Relaxed surfaces of IrRh (I41/amd)

Miller indices refer to the conventional cell with roughly a = 3.8 Å, c = 7.6 Å. A slab's termination, or an adsorbate's site, needn't be the most stable one. Unless it was free, the lattice is the bulk crystal's, which may come from another functional.

A (112) slab (8 Ir and 8 Rh atoms), relaxed in r2SCAN:
16
Lattice="4.6789 0 0 0 5.401 0 0 0 20.9559" pbc="T T F"
Rh 1.552 0.001 7.198
Rh 3.892 1.349 7.198
Ir 1.564 2.706 7.25
Ir 3.903 4.045 7.25
Ir 0.006 0.002 9.374
Ir 2.345 1.349 9.374
Rh 4.669 2.698 9.409
Rh 2.33 4.053 9.409
Rh 0.79 1.353 11.547
Rh 3.13 5.398 11.547
Ir 3.114 2.702 11.581
Ir 0.775 4.049 11.581
Ir 1.556 0.005 13.706
Ir 3.896 1.345 13.706
Rh 1.568 2.702 13.758
Rh 3.908 4.05 13.758

A (112) slab with H2O added as an adsorbate (2 H, 16 Ir, 1 O and 16 Rh atoms), relaxed in r2SCAN with the first 16 atoms held:
35
Lattice="4.6789 5.401 0 -4.6789 5.401 0 0 0 20.9559" pbc="T T F"
Rh -0.787 1.349 5.948
Rh -3.127 5.402 5.948
Rh 1.552 5.402 5.948
Rh -0.787 6.75 5.948
Ir 1.564 2.706 6
Ir -0.776 4.045 6
Ir 1.564 8.107 6
Ir -0.776 9.446 6
Ir -4.673 5.403 8.124
Ir 0.006 5.403 8.124
Ir -2.334 6.749 8.124
Ir 2.345 6.749 8.124
Rh -0.01 2.698 8.159
Rh -2.349 4.053 8.159
Rh 2.33 4.053 8.159
Rh -0.01 8.099 8.159
Rh 0.787 1.355 10.311
Ir -1.566 2.703 10.33
Ir 0.776 4.041 10.346
Rh -1.553 5.4 10.291
Rh 3.124 5.394 10.289
Rh 0.787 6.752 10.288
Ir -1.576 8.104 10.347
Ir 0.771 9.448 10.323
Ir -3.122 5.395 12.449
Ir -0.803 1.338 12.452
Rh -0.786 4.054 12.506
Ir 1.555 5.426 12.451
Ir -0.773 6.736 12.454
Rh 1.563 8.105 12.512
Rh -0.767 9.459 12.506
Rh 1.569 2.71 12.571
O 1.526 2.598 14.846
H 0.786 1.988 14.979
H -2.358 7.467 14.995

A (112) slab with H2O added as an adsorbate (2 H, 16 Ir, 1 O and 16 Rh atoms), relaxed in r2SCAN with the first 16 atoms held:
35
Lattice="4.6789 5.401 0 -4.6789 5.401 0 0 0 20.9559" pbc="T T F"
Rh -0.787 1.349 5.948
Rh -3.127 5.402 5.948
Rh 1.552 5.402 5.948
Rh -0.787 6.75 5.948
Ir 1.564 2.706 6
Ir -0.776 4.045 6
Ir 1.564 8.107 6
Ir -0.776 9.446 6
Ir -4.673 5.403 8.124
Ir 0.006 5.403 8.124
Ir -2.334 6.749 8.124
Ir 2.345 6.749 8.124
Rh -0.01 2.698 8.159
Rh -2.349 4.053 8.159
Rh 2.33 4.053 8.159
Rh -0.01 8.099 8.159
Rh 0.781 1.353 10.312
Ir -1.564 2.692 10.345
Ir 0.77 4.044 10.326
Rh -1.55 5.396 10.285
Rh 3.127 5.404 10.313
Rh 0.789 6.755 10.294
Ir -1.569 8.102 10.323
Ir 0.771 9.453 10.326
Ir -3.103 5.394 12.45
Ir -0.794 1.353 12.499
Rh 1.578 2.71 12.505
Rh -0.774 4.066 12.507
Ir 1.531 5.401 12.452
Ir -0.789 6.749 12.455
Rh 1.547 8.105 12.506
Rh -0.774 9.44 12.501
O -0.721 1.235 14.794
H 0.091 0.715 14.906
H 3.233 6.017 14.967

A (112) slab with NH3 added as an adsorbate (3 H, 16 Ir, 1 N and 16 Rh atoms), relaxed in r2SCAN with the first 16 atoms held:
36
Lattice="4.6789 5.401 0 -4.6789 5.401 0 0 0 20.9559" pbc="T T F"
Rh -0.787 1.349 5.948
Rh -3.127 5.402 5.948
Rh 1.552 5.402 5.948
Rh -0.787 6.75 5.948
Ir 1.564 2.706 6
Ir -0.776 4.045 6
Ir 1.564 8.107 6
Ir -0.776 9.446 6
Ir -4.673 5.403 8.124
Ir 0.006 5.403 8.124
Ir -2.334 6.749 8.124
Ir 2.345 6.749 8.124
Rh -0.01 2.698 8.159
Rh -2.349 4.053 8.159
Rh 2.33 4.053 8.159
Rh -0.01 8.099 8.159
Rh 0.791 1.344 10.321
Ir -1.568 2.708 10.326
Ir 0.773 4.05 10.323
Rh -1.56 5.398 10.319
Rh 3.131 5.398 10.294
Rh 0.787 6.756 10.288
Ir -1.566 8.098 10.325
Ir 0.777 9.46 10.343
Ir -0.808 1.354 12.453
Rh 1.57 2.715 12.498
Rh -0.755 4.041 12.5
Ir -3.124 5.409 12.53
Ir 1.554 5.406 12.455
Ir -0.756 6.764 12.451
Rh 1.57 8.08 12.504
Rh -0.796 9.452 12.499
N -3.101 5.399 14.678
H -3.437 4.498 15.005
H -2.156 5.552 15.013
H -3.709 6.134 15.025

A (112) slab with NH3 added as an adsorbate (3 H, 16 Ir, 1 N and 16 Rh atoms), relaxed in r2SCAN with the first 16 atoms held:
36
Lattice="4.6789 5.401 0 -4.6789 5.401 0 0 0 20.9559" pbc="T T F"
Rh -0.787 1.349 5.948
Rh -3.127 5.402 5.948
Rh 1.552 5.402 5.948
Rh -0.787 6.75 5.948
Ir 1.564 2.706 6
Ir -0.776 4.045 6
Ir 1.564 8.107 6
Ir -0.776 9.446 6
Ir -4.673 5.403 8.124
Ir 0.006 5.403 8.124
Ir -2.334 6.749 8.124
Ir 2.345 6.749 8.124
Rh -0.01 2.698 8.159
Rh -2.349 4.053 8.159
Rh 2.33 4.053 8.159
Rh -0.01 8.099 8.159
Rh 0.786 1.35 10.289
Ir -1.568 2.704 10.325
Ir 0.773 4.048 10.328
Rh -1.556 5.4 10.291
Rh 3.128 5.392 10.319
Rh 0.786 6.758 10.291
Ir -1.563 8.111 10.346
Ir 0.762 9.449 10.349
Ir -0.781 1.359 12.449
Rh 1.549 2.7 12.503
Rh -0.777 4.048 12.513
Ir -3.109 5.421 12.454
Ir 1.532 5.416 12.453
Ir -0.783 6.724 12.454
Rh 1.571 8.095 12.503
Rh -0.775 9.457 12.614
N -0.802 9.451 14.747
H 3.275 4.794 15.083
H -1.148 8.557 15.077
H 0.142 9.598 15.09
